Relaxed structures from a DFT study of Ru on W's site in free-standing monolayer 2H-WSe2

They can include metastable forms and reference structures, such as a clean host or a free molecule. Learned potentials proposed many of the starting structures, and made any amorphous part.

A slab (RuSe72W35, charge -2, net moment 2 μB), relaxed in r2SCAN+rVV10:
108
Lattice="19.7951 0 0 -9.8975 17.143 0 0 0 19" pbc="T T F"
Se 6.591 1.898 7.839
Se 9.888 1.902 7.842
Se 13.174 1.905 7.843
Se 16.448 1.923 7.834
Se -1.659 4.793 7.808
Se 1.638 4.755 7.833
Se 4.935 4.751 7.844
Se 8.238 4.762 7.844
Se 11.537 4.766 7.841
Se 14.833 4.776 7.845
Se -3.302 7.623 7.84
Se 0.001 7.618 7.844
Se 3.296 7.617 7.84
Se 6.592 7.621 7.842
Se 9.891 7.626 7.844
Se 13.191 7.627 7.842
Se -4.936 10.47 7.838
Se -1.638 10.471 7.839
Se 1.656 10.475 7.838
Se 4.951 10.481 7.844
Se 8.246 10.489 7.847
Se 11.546 10.483 7.842
Se -6.557 13.308 7.838
Se -3.272 13.318 7.836
Se 0.013 13.327 7.838
Se 3.307 13.336 7.848
Se 6.597 13.348 7.831
Se -8.133 16.111 7.77
Se -4.901 16.169 7.833
Se -1.63 16.18 7.838
Se 1.655 16.187 7.84
Se 4.948 16.193 7.829
Se -0.07 1.908 7.879
Se 3.277 1.879 7.856
Se 9.904 13.357 7.856
Se 8.307 16.257 7.928
Ru 0.467 0.096 9.495
W 16.425 0.053 9.51
W 4.94 2.842 9.503
W 1.601 2.871 9.501
W 8.237 2.852 9.504
W 11.529 2.861 9.505
W 14.817 2.866 9.506
W 18.028 2.942 9.504
W -3.289 5.725 9.505
W -0.01 5.71 9.503
W 3.287 5.713 9.503
W 6.586 5.713 9.504
W 9.89 5.719 9.505
W 13.182 5.726 9.505
W -4.948 8.573 9.505
W -1.65 8.572 9.504
W 1.651 8.574 9.504
W 4.944 8.571 9.505
W 8.24 8.577 9.506
W 11.543 8.579 9.506
W -6.58 11.416 9.505
W -3.284 11.42 9.505
W 0.01 11.425 9.505
W 3.298 11.426 9.506
W 6.591 11.445 9.508
W 9.902 11.439 9.507
W -8.191 14.261 9.504
W -4.909 14.267 9.504
W -1.632 14.275 9.505
W 1.651 14.284 9.506
W 4.956 14.296 9.509
W 8.225 14.266 9.512
W -6.564 17.063 9.501
W -3.272 17.134 9.504
W 0.005 17.138 9.505
W 3.297 17.132 9.507
Se -0.07 1.903 11.121
Se 3.275 1.878 11.147
Se 8.294 16.25 11.105
Se 6.589 1.898 11.168
Se 9.887 1.903 11.168
Se 13.174 1.906 11.169
Se 16.449 1.927 11.18
Se 4.934 4.75 11.163
Se -1.658 4.793 11.2
Se 1.637 4.753 11.171
Se 8.238 4.761 11.165
Se 11.537 4.767 11.169
Se 14.833 4.777 11.165
Se -3.301 7.623 11.169
Se 0.001 7.617 11.164
Se 3.295 7.615 11.169
Se 6.591 7.619 11.168
Se 9.891 7.625 11.167
Se 13.191 7.626 11.169
Se -4.935 10.47 11.172
Se -1.638 10.471 11.17
Se 1.654 10.473 11.172
Se 4.949 10.479 11.169
Se 8.246 10.487 11.167
Se 11.548 10.483 11.17
Se -6.557 13.31 11.171
Se -3.273 13.318 11.173
Se 0.012 13.326 11.172
Se 3.305 13.335 11.167
Se 6.595 13.345 11.188
Se 9.908 13.356 11.159
Se -8.138 16.116 11.23
Se -4.903 16.17 11.173
Se -1.632 16.181 11.171
Se 1.653 16.187 11.171
Se 4.945 16.193 11.188

A slab (RuSe72W35, charge +2), relaxed in HSE06:
108
Lattice="19.7233 0 0 -9.8616 17.0809 0 0 0 19" pbc="T T F"
Se 3.285 1.899 7.838
Se 6.575 1.902 7.836
Se 9.862 1.903 7.835
Se 13.148 1.902 7.836
Se 16.438 1.899 7.838
Se 4.933 4.747 7.836
Se 8.219 4.747 7.836
Se 11.504 4.747 7.836
Se 14.79 4.747 7.836
Se -1.642 4.759 7.831
Se 1.642 4.759 7.831
Se -3.29 7.593 7.838
Se 0 7.599 7.836
Se 3.29 7.593 7.838
Se 6.577 7.592 7.835
Se 9.862 7.593 7.836
Se 13.147 7.592 7.835
Se -4.932 10.439 7.837
Se -1.644 10.44 7.837
Se 1.644 10.44 7.837
Se 4.932 10.438 7.837
Se 8.219 10.439 7.836
Se 11.504 10.439 7.836
Se -6.563 13.283 7.831
Se -3.283 13.285 7.836
Se 0 13.288 7.836
Se 3.283 13.285 7.836
Se 6.563 13.283 7.831
Se 9.862 13.29 7.837
Se -4.921 16.126 7.831
Se -1.642 16.136 7.837
Se 1.643 16.136 7.837
Se 4.921 16.126 7.83
Se 0 1.883 7.874
Se -8.232 16.142 7.874
Se 8.232 16.142 7.874
Ru 0 0.002 9.5
W 6.572 0.005 9.5
W 9.862 0.007 9.5
W 13.152 0.005 9.5
W 4.929 2.848 9.5
W 8.218 2.849 9.5
W 11.505 2.849 9.5
W 14.795 2.848 9.5
W -1.641 2.865 9.5
W 1.642 2.865 9.5
W 0 5.699 9.5
W 3.289 5.692 9.5
W 6.575 5.695 9.5
W 9.862 5.696 9.5
W 13.149 5.695 9.5
W 16.435 5.692 9.5
W -1.645 8.542 9.5
W 1.645 8.542 9.5
W 4.935 8.54 9.5
W 8.219 8.542 9.5
W 11.505 8.542 9.5
W 14.788 8.54 9.5
W -3.288 11.388 9.5
W 0 11.39 9.5
W 3.288 11.388 9.5
W 6.578 11.39 9.5
W 9.862 11.392 9.5
W 13.145 11.39 9.5
W -8.202 14.229 9.5
W -4.928 14.235 9.5
W -1.643 14.238 9.5
W 1.643 14.238 9.5
W 4.928 14.235 9.5
W 8.203 14.229 9.5
W -6.56 17.073 9.5
W 6.56 17.073 9.5
Se 0 1.883 11.127
Se -8.232 16.142 11.126
Se 8.232 16.142 11.126
Se 3.285 1.899 11.163
Se 6.575 1.902 11.164
Se 9.862 1.903 11.165
Se 13.148 1.902 11.164
Se 16.438 1.899 11.163
Se 4.933 4.747 11.164
Se 8.219 4.747 11.164
Se 11.504 4.747 11.164
Se 14.79 4.747 11.164
Se -1.642 4.759 11.169
Se 1.642 4.759 11.169
Se -3.29 7.594 11.163
Se 0 7.599 11.164
Se 3.29 7.594 11.163
Se 6.577 7.592 11.165
Se 9.862 7.593 11.164
Se 13.147 7.592 11.165
Se -4.932 10.439 11.163
Se -1.644 10.44 11.164
Se 1.644 10.44 11.164
Se 4.932 10.439 11.163
Se 8.219 10.439 11.164
Se 11.504 10.439 11.164
Se -6.563 13.283 11.169
Se -3.283 13.285 11.164
Se 0 13.288 11.164
Se 3.283 13.285 11.164
Se 6.563 13.283 11.169
Se 9.862 13.29 11.163
Se -4.921 16.126 11.17
Se -1.642 16.136 11.163
Se 1.643 16.136 11.163
Se 4.921 16.126 11.17

A slab (RuSe72W35, charge +1, net moment 1 μB), relaxed in HSE06:
108
Lattice="19.7233 0 0 -9.8616 17.0809 0 0 0 19" pbc="T T F"
Se 3.27 1.898 7.842
Se 6.565 1.897 7.84
Se 9.861 1.897 7.836
Se 13.158 1.897 7.84
Se 16.453 1.898 7.842
Se 0 1.966 7.83
Se 4.928 4.745 7.836
Se 8.216 4.739 7.838
Se 11.507 4.739 7.838
Se 14.795 4.745 7.835
Se -1.646 4.781 7.835
Se 1.645 4.782 7.835
Se -3.289 7.604 7.837
Se 0 7.615 7.834
Se 3.289 7.604 7.837
Se 6.572 7.584 7.837
Se 9.862 7.58 7.837
Se 13.151 7.584 7.837
Se -4.933 10.438 7.837
Se -1.645 10.45 7.837
Se 1.645 10.45 7.837
Se 4.933 10.438 7.837
Se 8.213 10.419 7.837
Se 11.51 10.419 7.837
Se 9.862 13.242 7.829
Se -6.566 13.275 7.819
Se -3.291 13.29 7.841
Se 0 13.294 7.837
Se 3.291 13.29 7.841
Se 6.566 13.275 7.819
Se -4.948 16.129 7.833
Se -1.65 16.137 7.839
Se 1.649 16.137 7.839
Se 4.948 16.129 7.833
Se -8.292 16.135 7.908
Se 8.292 16.135 7.909
W 6.558 -0.001 9.5
W 9.861 0.004 9.5
W 13.165 -0.001 9.5
Ru 0 0.185 9.5
W 4.918 2.849 9.5
W 8.215 2.842 9.5
W 11.508 2.842 9.5
W 14.805 2.849 9.5
W -1.625 2.885 9.5
W 1.625 2.886 9.5
W -3.293 5.706 9.5
W 0 5.723 9.5
W 3.293 5.706 9.5
W 6.571 5.687 9.5
W 9.862 5.686 9.5
W 13.152 5.687 9.5
W 4.934 8.542 9.5
W 8.216 8.526 9.5
W 11.507 8.526 9.5
W 14.789 8.542 9.5
W -1.645 8.553 9.5
W 1.644 8.553 9.5
W -6.575 11.387 9.5
W -3.292 11.39 9.5
W 0 11.398 9.5
W 3.291 11.39 9.5
W 6.575 11.387 9.5
W 9.861 11.359 9.5
W -4.945 14.236 9.5
W -1.645 14.24 9.5
W 1.644 14.24 9.5
W 4.945 14.236 9.5
W 8.217 14.154 9.5
W 11.506 14.154 9.5
W -6.584 17.074 9.5
W 6.583 17.074 9.5
Se -8.292 16.135 11.092
Se 8.292 16.135 11.091
Se 3.27 1.898 11.158
Se 6.565 1.897 11.16
Se 9.861 1.897 11.164
Se 13.158 1.897 11.16
Se 16.453 1.898 11.158
Se 0 1.966 11.17
Se 4.928 4.745 11.164
Se 8.216 4.739 11.162
Se 11.507 4.739 11.162
Se 14.795 4.745 11.164
Se -1.646 4.781 11.165
Se 1.645 4.782 11.165
Se -3.289 7.604 11.163
Se 0 7.615 11.166
Se 3.289 7.604 11.163
Se 6.572 7.584 11.163
Se 9.862 7.58 11.163
Se 13.151 7.584 11.163
Se -4.933 10.438 11.163
Se -1.645 10.45 11.163
Se 1.645 10.45 11.163
Se 4.933 10.438 11.163
Se 8.213 10.419 11.163
Se 11.51 10.419 11.163
Se 9.862 13.242 11.171
Se -6.566 13.275 11.181
Se -3.291 13.29 11.159
Se 0 13.294 11.163
Se 3.291 13.29 11.159
Se 6.566 13.275 11.181
Se -4.948 16.129 11.167
Se -1.65 16.137 11.16
Se 1.649 16.137 11.161
Se 4.948 16.129 11.167

A slab (RuSe72W35, charge +1, net moment 1 μB), relaxed in HSE06:
108
Lattice="19.7233 0 0 -9.8616 17.0809 0 0 0 19" pbc="T T F"
Se 3.276 1.885 7.842
Se 6.571 1.896 7.836
Se 9.852 1.901 7.837
Se 13.127 1.904 7.837
Se 16.396 1.921 7.829
Se 1.63 4.733 7.833
Se 4.924 4.738 7.84
Se 8.21 4.748 7.838
Se -1.651 4.758 7.819
Se 11.493 4.752 7.837
Se 14.776 4.76 7.837
Se -3.291 7.591 7.837
Se 0 7.587 7.841
Se 3.286 7.585 7.84
Se 6.571 7.593 7.837
Se 9.855 7.597 7.838
Se 13.141 7.598 7.837
Se -4.924 10.432 7.837
Se -1.637 10.433 7.837
Se 1.648 10.435 7.837
Se 4.936 10.442 7.839
Se 8.22 10.448 7.84
Se 11.504 10.442 7.836
Se -6.546 13.266 7.835
Se -3.269 13.275 7.835
Se 0.008 13.282 7.837
Se 3.291 13.287 7.841
Se 6.578 13.303 7.833
Se 9.868 13.302 7.842
Se -8.161 16.099 7.83
Se -4.9 16.116 7.835
Se -1.635 16.129 7.837
Se 1.642 16.135 7.837
Se 4.916 16.131 7.819
Se -0.037 1.833 7.909
Se 8.256 16.197 7.909
W 6.586 0 9.5
W 9.862 0.003 9.5
W 13.147 0.002 9.5
W 16.364 0.041 9.5
W 1.631 2.843 9.5
W 4.924 2.836 9.5
W 8.209 2.848 9.5
W 11.489 2.854 9.5
W 14.766 2.862 9.5
W 18.008 2.889 9.5
W -0.008 5.682 9.5
W 3.276 5.681 9.5
W 6.567 5.695 9.5
W 9.852 5.699 9.5
W 13.135 5.704 9.5
W 16.433 5.695 9.5
W -1.645 8.536 9.5
W 1.646 8.538 9.5
W 4.932 8.54 9.5
W 8.213 8.546 9.5
W 11.499 8.548 9.5
W 14.79 8.539 9.5
W -6.568 11.377 9.5
W -3.279 11.381 9.5
W 0.006 11.383 9.5
W 3.291 11.387 9.5
W 6.579 11.403 9.5
W 9.868 11.399 9.5
W -8.177 14.232 9.5
W -4.908 14.22 9.5
W -1.634 14.23 9.5
W 1.646 14.237 9.5
W 4.937 14.247 9.5
W 8.214 14.247 9.5
Ru -9.704 16.99 9.5
W -6.552 17.047 9.5
Se -0.037 1.833 11.092
Se 8.256 16.196 11.091
Se 3.276 1.885 11.158
Se 6.571 1.896 11.165
Se 9.852 1.901 11.164
Se 13.127 1.904 11.163
Se 16.396 1.921 11.171
Se 1.63 4.733 11.167
Se 4.924 4.738 11.16
Se 8.21 4.748 11.162
Se -1.651 4.758 11.181
Se 11.493 4.752 11.163
Se 14.776 4.76 11.163
Se -3.291 7.591 11.163
Se 0 7.587 11.159
Se 3.286 7.585 11.161
Se 6.571 7.593 11.164
Se 9.855 7.597 11.162
Se 13.141 7.598 11.164
Se -4.924 10.432 11.164
Se -1.637 10.433 11.163
Se 1.649 10.435 11.163
Se 4.936 10.442 11.161
Se 8.22 10.448 11.16
Se 11.504 10.442 11.164
Se -6.546 13.266 11.166
Se -3.269 13.275 11.166
Se 0.008 13.282 11.163
Se 3.291 13.287 11.159
Se 6.578 13.303 11.167
Se 9.868 13.302 11.158
Se -8.161 16.099 11.17
Se -4.9 16.116 11.166
Se -1.634 16.129 11.163
Se 1.642 16.135 11.163
Se 4.916 16.131 11.181

A slab (RuSe72W35), relaxed in HSE06:
108
Lattice="19.7233 0 0 -9.8616 17.0809 0 0 0 19" pbc="T T F"
Se 3.255 1.894 7.844
Se 6.557 1.892 7.841
Se 9.863 1.891 7.838
Se 13.168 1.892 7.845
Se 16.467 1.893 7.849
Se -0.001 2.029 7.797
Se 4.922 4.742 7.833
Se 8.214 4.73 7.838
Se 11.51 4.729 7.84
Se 14.801 4.74 7.836
Se -1.648 4.8 7.836
Se 1.648 4.801 7.834
Se -3.289 7.611 7.835
Se 0 7.628 7.832
Se 3.289 7.613 7.835
Se 6.568 7.575 7.837
Se 9.862 7.567 7.836
Se 13.155 7.574 7.837
Se -4.934 10.439 7.835
Se 4.934 10.44 7.837
Se 8.206 10.398 7.84
Se 11.517 10.398 7.839
Se -1.646 10.458 7.837
Se 1.647 10.459 7.838
Se 9.86 13.182 7.811
Se -6.584 13.273 7.815
Se -3.301 13.294 7.843
Se 0.001 13.299 7.838
Se 3.303 13.295 7.847
Se 6.583 13.274 7.819
Se -4.971 16.129 7.832
Se -1.656 16.136 7.842
Se 1.658 16.136 7.844
Se 4.972 16.129 7.837
Se -8.355 16.129 7.942
Se 8.354 16.129 7.946
W 9.862 0 9.501
Ru 0.001 0.319 9.501
W 4.908 2.848 9.497
W 8.213 2.834 9.499
W 11.511 2.834 9.501
W 14.816 2.848 9.502
W -1.613 2.906 9.501
W 1.614 2.906 9.498
W -3.295 5.717 9.5
W 0 5.741 9.499
W 3.295 5.717 9.498
W 6.566 5.679 9.498
W 9.862 5.675 9.5
W 13.157 5.679 9.5
W -4.932 8.543 9.499
W 4.932 8.543 9.499
W 8.214 8.507 9.499
W 11.51 8.507 9.499
W -1.644 8.562 9.499
W 1.644 8.562 9.499
W 9.862 11.328 9.5
W -6.571 11.384 9.498
W -3.296 11.391 9.498
W 0 11.404 9.5
W 3.296 11.391 9.501
W 6.571 11.384 9.501
W 8.263 14.094 9.502
W 11.46 14.094 9.499
W -4.962 14.238 9.498
W -1.648 14.24 9.499
W 1.648 14.24 9.502
W 4.962 14.238 9.503
W -6.607 17.068 9.498
W -3.317 17.074 9.498
W 3.317 17.074 9.503
W 6.607 17.068 9.503
Se -8.353 16.128 11.055
Se 8.356 16.129 11.059
Se 3.256 1.894 11.151
Se 6.555 1.892 11.155
Se 9.861 1.891 11.163
Se 13.167 1.893 11.159
Se 16.468 1.895 11.156
Se 0.002 2.03 11.203
Se 4.922 4.741 11.162
Se 8.213 4.73 11.16
Se 11.509 4.731 11.161
Se 14.801 4.742 11.165
Se -1.647 4.802 11.164
Se 1.648 4.801 11.162
Se -3.289 7.612 11.163
Se 0 7.628 11.165
Se 3.289 7.611 11.162
Se 6.568 7.574 11.161
Se 9.862 7.567 11.163
Se 13.156 7.575 11.162
Se -4.934 10.439 11.162
Se 4.934 10.438 11.164
Se 8.207 10.398 11.16
Se 11.518 10.398 11.159
Se -1.647 10.458 11.161
Se 1.646 10.457 11.162
Se 9.863 13.181 11.189
Se -6.583 13.273 11.182
Se -3.303 13.294 11.153
Se -0.001 13.298 11.163
Se 3.302 13.293 11.157
Se 6.584 13.272 11.186
Se -4.972 16.129 11.164
Se -1.658 16.136 11.157
Se 1.656 16.136 11.16
Se 4.972 16.129 11.169

A slab (RuSe72W35, charge +2), relaxed in rev-vdW-DF2:
108
Lattice="19.8263 0 0 -9.9132 17.1701 0 0 0 19" pbc="T T F"
Se 3.305 1.908 7.815
Se 6.611 1.911 7.815
Se 9.914 1.911 7.814
Se 13.215 1.911 7.816
Se 16.52 1.909 7.817
Se -1.651 4.779 7.811
Se 1.65 4.78 7.81
Se 4.96 4.77 7.814
Se 8.262 4.77 7.815
Se 11.564 4.77 7.816
Se 14.866 4.77 7.816
Se -3.307 7.63 7.818
Se 0 7.635 7.816
Se 3.307 7.63 7.817
Se 6.611 7.63 7.813
Se 9.913 7.629 7.815
Se 13.215 7.629 7.814
Se -4.959 10.491 7.817
Se -1.653 10.492 7.816
Se 1.654 10.493 7.817
Se 4.959 10.492 7.818
Se 8.262 10.49 7.815
Se 11.563 10.489 7.815
Se -6.599 13.35 7.81
Se -3.3 13.352 7.816
Se 0.001 13.356 7.816
Se 3.302 13.354 7.817
Se 6.599 13.352 7.812
Se 9.913 13.354 7.815
Se -4.947 16.209 7.809
Se -1.651 16.219 7.817
Se 1.653 16.22 7.818
Se 4.949 16.211 7.812
Se -0.001 1.895 7.853
Se -8.271 16.222 7.852
Se 8.272 16.224 7.854
Ru 0.001 0.001 9.501
W 6.606 0.005 9.499
W 9.914 0.007 9.5
W 13.221 0.006 9.501
W -1.657 2.876 9.501
W 1.656 2.876 9.5
W 4.956 2.862 9.498
W 8.262 2.863 9.499
W 11.564 2.863 9.5
W 14.869 2.862 9.501
W -0.001 5.724 9.5
W 3.307 5.718 9.499
W 6.61 5.723 9.498
W 9.913 5.723 9.499
W 13.216 5.724 9.5
W 16.518 5.718 9.5
W -1.654 8.584 9.499
W 1.654 8.584 9.499
W 4.962 8.582 9.499
W 8.262 8.583 9.499
W 11.564 8.583 9.499
W 14.864 8.582 9.499
W -3.307 11.445 9.499
W 0 11.447 9.499
W 3.307 11.446 9.5
W 6.615 11.448 9.5
W 9.913 11.448 9.499
W 13.211 11.447 9.499
W -8.25 14.297 9.499
W -4.956 14.308 9.499
W -1.651 14.31 9.499
W 1.653 14.311 9.5
W 4.956 14.309 9.501
W 8.251 14.298 9.501
W -6.592 17.166 9.499
W 6.594 17.168 9.502
Se 0 1.895 11.148
Se -8.27 16.221 11.147
Se 8.273 16.224 11.148
Se 3.306 1.908 11.183
Se 6.611 1.911 11.182
Se 9.913 1.911 11.185
Se 13.214 1.911 11.185
Se 16.52 1.909 11.185
Se -1.651 4.78 11.189
Se 1.651 4.78 11.188
Se 4.96 4.77 11.183
Se 8.262 4.77 11.182
Se 11.563 4.771 11.183
Se 14.865 4.771 11.185
Se -3.308 7.631 11.181
Se 0 7.635 11.183
Se 3.307 7.63 11.181
Se 6.612 7.629 11.184
Se 9.913 7.629 11.183
Se 13.214 7.63 11.184
Se -4.959 10.491 11.181
Se -1.653 10.492 11.182
Se 1.653 10.492 11.182
Se 4.959 10.491 11.182
Se 8.263 10.489 11.184
Se 11.564 10.489 11.183
Se -6.599 13.35 11.188
Se -3.301 13.352 11.182
Se 0.001 13.355 11.183
Se 3.302 13.353 11.183
Se 6.6 13.351 11.189
Se 9.914 13.353 11.184
Se -4.947 16.209 11.188
Se -1.651 16.219 11.181
Se 1.652 16.219 11.182
Se 4.949 16.211 11.191

A slab (RuSe72W35, charge +1, net moment 1 μB), relaxed in rev-vdW-DF2:
108
Lattice="19.8263 0 0 -9.9132 17.1701 0 0 0 19" pbc="T T F"
Se 3.29 1.908 7.821
Se 6.601 1.908 7.82
Se 9.913 1.907 7.817
Se 13.225 1.908 7.82
Se 16.536 1.908 7.821
Se 0 1.969 7.808
Se -1.654 4.8 7.815
Se 1.654 4.8 7.815
Se 4.955 4.769 7.816
Se 8.26 4.764 7.818
Se 11.566 4.764 7.818
Se 14.871 4.769 7.816
Se -3.307 7.641 7.817
Se 3.306 7.641 7.817
Se 6.607 7.624 7.817
Se 9.913 7.621 7.817
Se 13.219 7.624 7.817
Se 0 7.65 7.815
Se -4.96 10.493 7.818
Se -1.654 10.502 7.818
Se 1.654 10.502 7.818
Se 4.96 10.493 7.818
Se 8.257 10.475 7.818
Se 11.569 10.475 7.818
Se -6.602 13.347 7.799
Se 6.602 13.347 7.799
Se 9.913 13.311 7.806
Se -3.308 13.359 7.821
Se 0 13.362 7.817
Se 3.308 13.359 7.821
Se -4.973 16.213 7.814
Se -1.658 16.221 7.82
Se 1.658 16.221 7.82
Se 4.973 16.213 7.814
Se -8.326 16.215 7.884
Se 8.326 16.215 7.884
W 6.593 0 9.5
W 9.913 0.004 9.5
W 13.233 0 9.5
Ru 0 0.173 9.5
W -1.636 2.893 9.5
W 1.636 2.893 9.5
W 4.945 2.864 9.5
W 8.259 2.858 9.5
W 11.567 2.858 9.5
W 14.881 2.864 9.5
W -3.31 5.733 9.5
W 0 5.747 9.5
W 3.31 5.733 9.5
W 6.606 5.718 9.5
W 9.913 5.716 9.5
W 13.22 5.718 9.5
W -1.654 8.595 9.5
W 1.654 8.595 9.5
W 4.96 8.585 9.5
W 8.259 8.571 9.5
W 11.567 8.571 9.5
W 14.866 8.585 9.5
W -6.612 11.45 9.5
W -3.309 11.449 9.5
W 3.309 11.449 9.5
W 6.612 11.45 9.5
W 9.913 11.421 9.5
W 0 11.455 9.5
W 8.264 14.226 9.5
W 11.562 14.226 9.5
W -4.971 14.309 9.5
W -1.654 14.314 9.5
W 1.654 14.314 9.5
W 4.971 14.309 9.5
W -6.616 17.167 9.5
W 6.616 17.167 9.5
Se -8.326 16.215 11.116
Se 8.326 16.215 11.116
Se 3.29 1.908 11.179
Se 6.601 1.908 11.18
Se 9.913 1.907 11.183
Se 13.225 1.908 11.18
Se 16.536 1.908 11.179
Se 0 1.969 11.192
Se -1.654 4.8 11.185
Se 1.654 4.8 11.185
Se 4.955 4.769 11.184
Se 8.26 4.764 11.182
Se 11.566 4.764 11.182
Se 14.871 4.769 11.184
Se -3.307 7.641 11.183
Se 3.307 7.641 11.183
Se 6.607 7.624 11.184
Se 9.913 7.621 11.183
Se 13.219 7.624 11.184
Se 0 7.65 11.185
Se -4.96 10.493 11.182
Se -1.654 10.502 11.182
Se 1.654 10.502 11.182
Se 4.96 10.493 11.182
Se 8.257 10.475 11.182
Se 11.569 10.475 11.182
Se -6.602 13.347 11.201
Se 6.602 13.347 11.201
Se 9.913 13.311 11.194
Se -3.308 13.359 11.179
Se 0 13.362 11.183
Se 3.308 13.359 11.179
Se -4.973 16.213 11.186
Se -1.658 16.221 11.18
Se 1.658 16.221 11.18
Se 4.973 16.213 11.186

A slab (RuSe72W35), relaxed in rev-vdW-DF2:
108
Lattice="19.8263 0 0 -9.9132 17.1701 0 0 0 19" pbc="T T F"
Se 3.273 1.906 7.825
Se 6.591 1.904 7.824
Se 9.913 1.902 7.818
Se 13.235 1.904 7.823
Se 16.553 1.906 7.824
Se 0 2.031 7.765
Se -1.655 4.819 7.817
Se 1.656 4.819 7.817
Se 4.948 4.767 7.815
Se 8.257 4.757 7.82
Se 11.569 4.757 7.819
Se 14.878 4.767 7.815
Se -3.305 7.649 7.816
Se 3.305 7.649 7.816
Se 6.602 7.616 7.818
Se 9.913 7.61 7.817
Se 13.224 7.616 7.818
Se 0 7.664 7.814
Se -4.962 10.494 7.818
Se -1.655 10.51 7.818
Se 1.654 10.51 7.818
Se 4.962 10.494 7.817
Se 8.251 10.456 7.819
Se 11.576 10.456 7.819
Se -6.615 13.344 7.791
Se 6.615 13.344 7.79
Se 9.913 13.257 7.79
Se -3.318 13.363 7.825
Se 0 13.367 7.817
Se 3.318 13.363 7.825
Se -4.997 16.214 7.815
Se -1.666 16.221 7.822
Se 1.665 16.221 7.822
Se 4.997 16.214 7.814
Se -8.385 16.208 7.918
Se 8.386 16.208 7.917
W 9.913 0 9.499
Ru 0 0.317 9.498
W -1.617 2.911 9.499
W 1.617 2.911 9.5
W 4.933 2.865 9.5
W 8.256 2.851 9.5
W 11.57 2.851 9.499
W 14.893 2.865 9.499
W -3.312 5.744 9.499
W 3.312 5.745 9.5
W 6.601 5.71 9.5
W 9.913 5.707 9.5
W 13.225 5.71 9.499
W 0 5.766 9.5
W -4.958 8.587 9.499
W -1.653 8.604 9.5
W 1.653 8.604 9.5
W 4.958 8.587 9.5
W 8.257 8.555 9.499
W 11.569 8.555 9.499
W -6.608 11.45 9.499
W -3.312 11.45 9.5
W 9.913 11.393 9.499
W 0 11.462 9.5
W 3.312 11.45 9.499
W 6.608 11.45 9.499
W 8.297 14.167 9.498
W 11.53 14.167 9.499
W -4.989 14.31 9.5
W -1.657 14.314 9.5
W 1.657 14.314 9.499
W 4.989 14.31 9.499
W -6.64 17.163 9.5
W -3.334 17.165 9.5
W 3.333 17.165 9.499
W 6.64 17.163 9.498
Se -8.386 16.208 11.08
Se 8.386 16.208 11.079
Se 3.273 1.906 11.175
Se 6.591 1.903 11.176
Se 9.913 1.902 11.182
Se 13.236 1.903 11.175
Se 16.553 1.906 11.173
Se 0 2.031 11.235
Se -1.656 4.819 11.182
Se 1.655 4.819 11.182
Se 4.948 4.767 11.185
Se 8.257 4.757 11.18
Se 11.569 4.757 11.18
Se 14.878 4.767 11.184
Se -3.305 7.649 11.183
Se 3.305 7.65 11.183
Se 6.603 7.617 11.181
Se 9.913 7.61 11.183
Se 13.224 7.616 11.181
Se 0 7.664 11.186
Se -4.962 10.494 11.181
Se -1.655 10.51 11.181
Se 1.655 10.511 11.181
Se 4.962 10.495 11.181
Se 8.251 10.457 11.18
Se 11.575 10.456 11.18
Se -6.616 13.344 11.208
Se 6.615 13.345 11.207
Se 9.913 13.258 11.208
Se -3.319 13.363 11.174
Se 0 13.367 11.182
Se 3.318 13.363 11.173
Se -4.997 16.214 11.184
Se -1.665 16.221 11.177
Se 1.665 16.221 11.177
Se 4.997 16.214 11.183
